Relaxed structures: Cmc21 SrBi2Ta2O9(100) on R-3 La4Ti3O12(10-14)

2 cells of SrBi2Ta2O9(100) on 1 of La4Ti3O12(10-14), with [010] along [1-210]; the film is strained by +0.3% and −2.1% in the plane and +0.9% along its normal. The learned potential PET-MAD placed the film on the substrate, for up to three pairs of terminations. DFT then relaxed up to 6 Å on each side of the interface, with the rest of the substrate held and the rest of the film rigid, and the same atoms of each slab alone.

The interface (16 Bi, 20 La, 132 O, 8 Sr, 16 Ta and 15 Ti atoms), relaxed in r2SCAN+rVV10:
207
Lattice="5.5496 0 0 0 10.8004 0 0 0 60.48" pbc="T T F"
O 0.248 5.388 7.438
O 3.499 6.895 7.718
La 2.281 4.884 8.108
Ti 5.168 6.651 8.591
O 5.436 8.558 8.99
O 1.618 10.687 9.006
La 2.636 8.349 9.324
O 1.369 6.355 9.602
O 1.364 3.321 9.666
Ti 0.116 10.243 9.932
O 3.977 3.528 10.013
O 4.219 6.295 10.134
La 2.8 1.381 10.501
O 5.262 1.197 10.577
O 3.785 9.83 10.806
Ti 0.018 3.215 10.867
O 1.006 9.719 11.409
La 2.8 4.988 11.647
O 2.484 7.594 11.752
O 0.377 4.798 11.859
La 0.034 7.266 11.907
O 1.51 2.439 12.228
Ti 2.813 9.216 12.544
O 4.236 2.857 12.611
O 3.073 0.432 13.051
La 5.547 0.335 13.16
O 4.377 8.87 13.425
O 4.01 6.045 13.472
Ti 2.775 2.246 13.704
O 1.539 9.247 13.936
O 1.173 6.421 13.983
La 0 4.16 14.284
O 2.454 4.064 14.352
O 1.229 1.687 14.765
Ti 2.775 6.063 14.871
O 4.001 2.016 15.212
La 0 7.913 15.497
O 5.183 10.452 15.571
O 3.141 7.691 15.706
La 2.775 10.23 15.779
O 4.324 5.327 16.065
Ti 0 1.28 16.406
O 1.546 5.656 16.511
O 0.32 3.279 16.925
La 2.775 3.184 16.993
O 1.602 0.922 17.294
O 1.236 8.897 17.341
Ti 0 5.097 17.573
O 4.314 1.298 17.804
O 3.948 9.273 17.852
O 5.229 6.916 18.22
La 2.775 7.011 18.152
O 4.004 4.538 18.634
Ti 0 8.914 18.74
O 1.226 4.868 19.081
O 2.409 2.503 19.44
La 2.775 10.764 19.366
La 0 2.282 19.648
O 0.366 10.543 19.574
O 1.549 8.179 19.933
Ti 2.775 4.132 20.274
O 4.321 8.508 20.38
O 3.095 6.13 20.794
La 0 6.035 20.862
O 4.01 0.948 21.21
O 4.377 3.773 21.162
Ti 2.775 7.949 21.441
O 1.569 4.159 21.691
O 1.171 1.34 21.859
La 5.539 9.866 22.024
O 2.464 9.773 22.101
O 1.307 7.343 22.515
Ti 2.801 0.979 22.639
O 4.079 7.725 22.825
O 5.21 5.32 23.326
La 0.054 2.87 23.438
O 3.122 2.613 23.514
La 2.816 5.188 23.459
O 4.35 0.234 23.822
Ti 5.531 7.016 24.174
O 1.654 0.385 24.416
La 2.731 8.899 24.526
O 0.284 8.986 24.545
O 1.556 6.679 25.043
O 4.117 6.952 25.261
Ti 5.474 10.703 25.387
O 1.4 3.841 25.469
O 5.411 1.733 25.731
O 4.209 4.045 25.749
La 2.9 1.842 25.912
O 3.756 10.163 26.239
Ti 0.101 3.647 26.815
La 2.883 5.795 26.85
O 0.486 10.317 27.447
O 0.902 5.119 27.743
O 1.604 2.44 27.914
O 4.461 7.373 27.973
O 4.397 2.044 28.057
O 4.189 4.552 28.322
Bi 4.226 9.403 28.346
Bi 0.486 1.116 29.076
Bi 5.317 6.033 29.416
Bi 3.261 3.094 29.579
O 5.484 8.819 30.228
O 3.198 0.803 30.287
O 5.412 3.183 30.343
O 3.196 6.036 30.294
Ta 2.965 0.618 32.149
Ta 2.931 6.081 32.138
Ta 0.168 8.762 32.078
O 1.404 1.802 32.21
Ta 0.181 3.335 32.234
O 1.714 4.504 32.181
O 1.351 7.191 32.171
O 1.734 9.899 32.18
O 4.446 4.789 32.495
O 4.215 7.498 32.504
O 4.46 10.192 32.52
O 4.21 2.084 32.583
O 2.701 0.611 34.275
Sr 0.188 0.699 34.274
O 0.405 3.315 34.274
Sr 2.933 3.404 34.274
O 2.701 6.012 34.275
Sr 0.188 6.099 34.274
O 0.405 8.716 34.274
Sr 2.933 8.804 34.274
O 4.232 2.071 35.998
O 4.424 4.765 35.991
O 4.232 7.472 35.998
O 4.424 10.166 35.991
Ta 2.962 0.661 36.397
O 1.41 1.832 36.399
Ta 0.163 3.359 36.396
O 1.699 4.533 36.391
Ta 2.962 6.061 36.397
O 1.41 7.232 36.399
Ta 0.163 8.759 36.396
O 1.699 9.933 36.391
O 3.294 0.584 38.247
O 5.372 3.315 38.25
O 3.294 5.984 38.247
O 5.372 8.716 38.25
Bi 3.156 3.675 39.242
Bi 3.156 9.076 39.242
Bi 0.069 0.956 39.277
Bi 0.069 6.356 39.277
O 1.527 2.178 40.493
O 4.305 2.18 40.548
O 1.637 4.891 40.486
O 1.527 7.579 40.493
O 4.305 7.58 40.548
O 1.637 10.291 40.486
O 4.411 4.89 40.553
O 4.411 10.29 40.553
Bi 2.844 0.961 41.765
Bi 0.379 3.67 41.793
Bi 2.844 6.362 41.765
Bi 0.379 9.07 41.793
O 0.518 0.591 42.79
O 2.599 3.306 42.789
O 0.518 5.991 42.79
O 2.599 8.707 42.789
Ta 0.186 0.662 44.639
O 4.183 1.831 44.642
Ta 2.938 3.359 44.644
O 4.475 4.531 44.648
Ta 0.186 6.062 44.639
O 4.183 7.231 44.642
Ta 2.938 8.759 44.644
O 4.475 9.931 44.648
O 1.455 2.074 45.042
O 1.65 4.768 45.043
O 1.455 7.474 45.042
O 1.65 10.168 45.043
O 5.476 0.611 46.764
Sr 2.963 0.699 46.763
O 3.18 3.315 46.763
Sr 0.158 3.404 46.764
O 5.476 6.012 46.764
Sr 2.963 6.099 46.763
O 3.18 8.716 46.763
Sr 0.158 8.804 46.764
O 1.503 2.033 48.374
O 1.61 4.732 48.376
O 1.503 7.434 48.374
O 1.61 10.133 48.376
Ta 0.205 0.658 48.857
O 4.249 1.905 48.933
Ta 2.91 3.357 48.861
O 4.41 4.605 48.928
Ta 0.205 6.058 48.857
O 4.249 7.305 48.933
Ta 2.91 8.757 48.861
O 4.41 10.005 48.928
O 0.811 0.628 50.648
O 2.305 3.331 50.65
O 0.811 6.028 50.648
O 2.305 8.731 50.65
Bi 2.525 0.982 51.976
Bi 0.588 3.682 51.975
Bi 2.525 6.382 51.976
Bi 0.588 9.083 51.975
O 1.176 2.05 53.065
O 1.931 4.753 53.068
O 1.176 7.451 53.065
O 1.931 10.153 53.068

The strained slab of Cmc21 SrBi2Ta2O9(100) alone (16 Bi, 72 O, 8 Sr and 16 Ta atoms), relaxed in r2SCAN+rVV10:
112
Lattice="5.5496 0 0 0 10.8004 0 0 0 38.4" pbc="T T F"
O 3.949 2.058 6.663
O 4.701 4.757 6.661
O 3.948 7.458 6.663
O 4.702 10.157 6.661
Bi 5.309 0.995 7.73
Bi 3.352 3.695 7.741
Bi 5.308 6.396 7.729
Bi 3.352 9.096 7.74
O 3.6 0.628 9.073
O 5.071 3.327 9.072
O 3.599 6.028 9.073
O 5.07 8.727 9.073
O 1.49 1.931 10.785
O 1.632 4.631 10.784
O 1.49 7.331 10.785
O 1.632 10.031 10.784
Ta 2.985 0.673 10.862
Ta 0.138 3.373 10.86
Ta 2.985 6.073 10.862
Ta 0.138 8.773 10.86
O 4.287 2.042 11.349
O 4.385 4.743 11.347
O 4.287 7.442 11.349
O 4.385 10.143 11.347
O 2.707 0.624 12.957
Sr 0.193 0.711 12.956
O 0.41 3.328 12.956
Sr 2.938 3.416 12.957
O 2.707 6.024 12.957
Sr 0.193 6.112 12.956
O 0.41 8.728 12.956
Sr 2.938 8.816 12.957
O 4.237 2.084 14.68
O 4.429 4.778 14.673
O 4.237 7.484 14.68
O 4.429 10.178 14.673
Ta 2.967 0.674 15.079
O 1.415 1.845 15.082
Ta 0.168 3.371 15.078
O 1.704 4.545 15.073
Ta 2.967 6.074 15.079
O 1.415 7.245 15.082
Ta 0.168 8.771 15.078
O 1.704 9.945 15.073
O 3.3 0.597 16.93
O 5.378 3.328 16.932
O 3.3 5.997 16.93
O 5.378 8.728 16.932
Bi 3.162 3.688 17.924
Bi 3.162 9.088 17.924
Bi 0.075 0.968 17.959
Bi 0.075 6.369 17.959
O 1.532 2.191 19.175
O 4.31 2.192 19.23
O 1.642 4.904 19.168
O 4.416 4.903 19.235
O 1.532 7.591 19.175
O 4.31 7.593 19.23
O 1.642 10.304 19.168
O 4.416 10.303 19.235
Bi 2.849 0.974 20.447
Bi 2.849 6.374 20.447
Bi 0.385 3.682 20.475
Bi 0.385 9.082 20.475
O 0.523 0.604 21.472
O 2.604 3.319 21.471
O 0.523 6.004 21.472
O 2.604 8.719 21.471
Ta 0.192 0.674 23.321
O 4.188 1.843 23.324
Ta 2.943 3.372 23.327
O 4.481 4.543 23.33
Ta 0.192 6.075 23.321
O 4.188 7.243 23.324
Ta 2.943 8.772 23.327
O 4.481 9.944 23.33
O 1.46 2.086 23.724
O 1.656 4.78 23.725
O 1.46 7.486 23.724
O 1.656 10.181 23.725
O 5.481 0.624 25.447
Sr 2.968 0.711 25.445
O 3.185 3.328 25.445
Sr 0.163 3.416 25.446
O 5.481 6.024 25.447
Sr 2.968 6.112 25.445
O 3.185 8.728 25.445
Sr 0.163 8.816 25.446
O 1.508 2.046 27.056
O 1.615 4.745 27.058
O 1.508 7.446 27.056
O 1.615 10.145 27.058
Ta 0.21 0.671 27.539
Ta 2.915 3.37 27.543
Ta 0.21 6.071 27.539
Ta 2.915 8.77 27.543
O 4.255 1.917 27.615
O 4.416 4.618 27.611
O 4.255 7.318 27.615
O 4.416 10.018 27.611
O 0.816 0.641 29.331
O 2.31 3.343 29.332
O 0.816 6.041 29.331
O 2.31 8.743 29.332
Bi 2.53 0.995 30.658
Bi 0.593 3.695 30.657
Bi 2.53 6.395 30.658
Bi 0.593 9.095 30.657
O 1.181 2.063 31.747
O 1.181 7.463 31.747
O 1.937 4.765 31.75
O 1.937 10.166 31.75

The interface (16 Bi, 20 La, 132 O, 8 Sr, 16 Ta and 15 Ti atoms), relaxed in r2SCAN+rVV10:
207
Lattice="5.5496 0 0 0 10.8004 0 0 0 60.48" pbc="T T F"
O 5.124 5.248 7.237
La 5.199 3.057 7.733
O 4.414 0.734 8.265
Ti 5.392 6.598 8.424
O 5.278 8.518 8.384
O 1.58 10.659 8.559
La 2.609 8.466 9.09
O 1.194 3.181 9.264
O 1.391 6.423 9.294
Ti 5.471 10.429 9.264
O 4.096 3.354 9.681
O 4.173 6.457 9.73
La 2.748 1.23 10.116
O 3.855 9.797 10.498
O 0.038 1.12 10.565
Ti 0.077 3.112 10.84
O 1.105 9.56 10.947
La 2.774 5.04 11.073
O 0.352 4.849 11.471
O 2.547 7.534 11.457
La 0.008 7.34 11.66
O 1.744 2.701 11.847
Ti 2.744 9.196 12.188
O 4.412 2.777 12.35
O 2.99 0.451 12.647
La 5.545 0.202 12.785
O 4.377 8.87 13.109
O 4.01 6.045 13.156
Ti 2.775 2.246 13.388
O 1.539 9.247 13.62
O 1.173 6.421 13.667
O 2.454 4.064 14.036
La 0 4.16 13.968
O 1.229 1.687 14.449
Ti 2.775 6.063 14.555
O 4.001 2.016 14.896
La 0 7.913 15.181
O 5.183 10.452 15.255
O 3.141 7.691 15.39
La 2.775 10.23 15.463
O 4.324 5.327 15.749
Ti 0 1.28 16.09
O 1.546 5.656 16.195
O 0.32 3.279 16.609
La 2.775 3.184 16.677
O 1.602 0.922 16.978
O 1.236 8.897 17.025
Ti 0 5.097 17.257
O 4.314 1.298 17.488
O 3.948 9.273 17.536
La 2.775 7.011 17.836
O 5.229 6.916 17.904
O 4.004 4.538 18.318
Ti 0 8.914 18.424
O 1.226 4.868 18.765
La 2.775 10.764 19.05
O 2.409 2.503 19.124
La 0 2.282 19.332
O 0.366 10.543 19.258
O 1.549 8.179 19.618
Ti 2.775 4.132 19.958
O 4.321 8.508 20.064
La 0 6.035 20.546
O 3.095 6.13 20.478
O 4.377 3.773 20.846
O 4.01 0.948 20.894
Ti 2.775 7.949 21.125
O 1.559 4.184 21.368
O 1.211 1.276 21.455
La 0.008 9.929 21.657
O 2.568 9.738 21.904
O 1.16 7.398 22.146
Ti 2.827 1.006 22.344
O 3.864 7.54 22.646
La 0.015 2.875 22.876
O 3.032 2.65 23.088
O 5.219 5.319 23.062
O 4.573 0.588 23.521
La 2.796 5.133 23.553
Ti 5.512 7.025 23.687
O 0.126 9.058 23.921
O 1.785 0.436 24.095
La 2.8 8.881 24.447
O 1.463 6.831 24.82
O 1.324 3.685 24.92
Ti 0.15 10.598 24.94
O 4.173 3.79 25.22
O 4.308 7.027 25.154
La 2.867 1.804 25.685
O 4.067 10.435 25.92
Ti 0.071 3.544 26.229
O 0.266 1.649 26.258
O 1.005 9.582 26.313
La 0.175 7.193 26.897
O 0.645 4.827 27.431
Bi 4.99 10.74 27.912
O 3.006 0.816 27.979
O 4.275 8.761 28.061
O 4.052 3.245 28.168
O 3.979 6.208 28.299
Bi 4.989 4.732 29.349
Bi 3.189 7.827 29.547
Bi 2.902 2.145 29.595
O 4.832 1.911 30.528
O 2.982 4.561 30.528
O 3.035 9.971 30.533
O 4.984 7.43 30.555
O 1.1 0.469 32.347
O 1.306 3.153 32.346
Ta 2.629 10.059 32.341
Ta 5.349 1.934 32.376
Ta 2.609 4.654 32.37
O 1.077 5.852 32.367
Ta 5.382 7.373 32.424
O 1.361 8.538 32.395
O 3.902 0.654 32.82
O 4.054 3.349 32.803
O 3.897 6.06 32.767
O 4.067 8.751 32.822
O 0.052 1.913 34.487
Sr 2.58 2.001 34.487
O 2.349 4.609 34.488
Sr 5.385 4.697 34.487
O 0.052 7.313 34.487
Sr 2.58 7.401 34.487
O 2.349 10.009 34.488
Sr 5.385 10.097 34.487
O 3.879 0.669 36.21
O 4.071 3.363 36.204
O 3.879 6.069 36.21
O 4.071 8.763 36.204
O 1.057 0.43 36.612
Ta 5.36 1.956 36.608
O 1.346 3.13 36.603
Ta 2.609 4.659 36.609
O 1.057 5.83 36.612
Ta 5.36 7.356 36.608
O 1.346 8.531 36.603
Ta 2.609 10.059 36.609
O 5.02 1.913 38.462
O 2.942 4.582 38.46
O 5.02 7.313 38.462
O 2.942 9.982 38.46
Bi 2.804 2.273 39.455
Bi 5.266 4.954 39.49
Bi 2.804 7.673 39.455
Bi 5.266 10.354 39.49
O 1.174 0.776 40.706
O 1.284 3.489 40.699
O 1.174 6.176 40.706
O 1.284 8.889 40.699
O 3.952 0.777 40.761
O 4.058 3.488 40.766
O 3.952 6.178 40.761
O 4.058 8.888 40.766
Bi 0.027 2.267 42.005
Bi 2.491 4.959 41.977
Bi 0.027 7.667 42.005
Bi 2.491 10.359 41.977
O 2.246 1.904 43.002
O 0.165 4.589 43.002
O 2.246 7.304 43.002
O 0.165 9.989 43.002
O 3.83 0.428 44.855
Ta 2.586 1.956 44.857
O 4.123 3.128 44.86
Ta 5.383 4.66 44.851
O 3.83 5.828 44.855
Ta 2.586 7.357 44.857
O 4.123 8.529 44.86
Ta 5.383 10.06 44.851
O 1.102 0.671 45.254
O 1.298 3.365 45.255
O 1.102 6.071 45.254
O 1.298 8.766 45.255
O 2.827 1.913 46.976
Sr 5.355 2.001 46.976
O 5.123 4.609 46.977
Sr 2.61 4.697 46.976
O 2.827 7.313 46.976
Sr 5.355 7.401 46.976
O 5.123 10.009 46.977
Sr 2.61 10.097 46.976
O 1.15 0.631 48.586
O 1.257 3.33 48.588
O 1.15 6.031 48.586
O 1.257 8.73 48.588
O 3.897 0.502 49.146
Ta 2.557 1.955 49.073
O 4.058 3.203 49.141
Ta 5.401 4.656 49.069
O 3.897 5.903 49.146
Ta 2.557 7.355 49.073
O 4.058 8.603 49.141
Ta 5.401 10.056 49.069
O 1.952 1.928 50.863
O 0.458 4.626 50.861
O 1.952 7.329 50.863
O 0.458 10.026 50.861
Bi 0.235 2.28 52.188
Bi 2.172 4.98 52.189
Bi 0.235 7.68 52.188
Bi 2.172 10.38 52.189
O 0.823 0.648 53.278
O 1.579 3.35 53.281
O 0.823 6.048 53.278
O 1.579 8.751 53.281
